Relaxed crystal structures

Ra2GeO4 (C2/m), relaxed in r2SCAN:
{"group": "C2/m", "cell": {"a": 12.756, "b": 5.964, "c": 7.783, "beta": 119.52}, "sites": [["Ra", "4i", 0.5393, 0, 0.2584], ["Ra", "4i", 0.8425, 0, 0.2357], ["Ge", "4i", 0.1841, 0, 0.2213], ["O", "4i", 0.345, 0, 0.3418], ["O", "4i", 0.1201, 0, 0.3772], ["O", "8j", 0.1411, 0.2434, 0.0718]]}

Ba2GeO4 (C2/m), relaxed in r2SCAN:
{"group": "C2/m", "cell": {"a": 12.367, "b": 5.872, "c": 7.518, "beta": 118.21}, "sites": [["Ba", "4i", 0.5325, 0, 0.2532], ["Ba", "4i", 0.8411, 0, 0.2349], ["Ge", "4i", 0.1807, 0, 0.2233], ["O", "4i", 0.3444, 0, 0.3512], ["O", "4i", 0.1061, 0, 0.3736], ["O", "8j", 0.1405, 0.2471, 0.0713]]}

Ra2GeO4 (Cmce), relaxed in r2SCAN:
{"group": "Cmce", "cell": {"a": 5.97, "b": 12.694, "c": 13.661}, "sites": [["Ra", "8f", 0, 0.4592, 0.1256], ["Ra", "8f", 0, 0.7726, 0.1204], ["Ge", "8f", 0, 0.1167, 0.11], ["O", "8f", 0, 0.2373, 0.1771], ["O", "8f", 0, -0.0011, 0.1792], ["O", "16g", 0.2441, 0.1205, 0.0365]]}

Ra2GeO4 (Pbam), relaxed in r2SCAN:
{"group": "Pbam", "cell": {"a": 7.856, "b": 21.775, "c": 5.971}, "sites": [["Ra", "4h", 0.2246, 0.0238, 0.5], ["Ra", "4g", 0.6289, 0.0852, 0], ["Ra", "4h", 0.9474, 0.1756, 0.5], ["Ra", "4g", 0.31, 0.2256, 0], ["Ge", "4g", 0.0514, 0.0902, 0], ["Ge", "4h", 0.5093, 0.1578, 0.5], ["O", "4g", 0.0128, 0.1711, 0], ["O", "4g", 0.2683, 0.0686, 0], ["O", "8i", 0.9427, 0.0679, 0.2454], ["O", "4h", 0.2924, 0.177, 0.5], ["O", "4h", 0.5476, 0.0775, 0.5], ["O", "8i", 0.608, 0.1897, 0.2599]]}
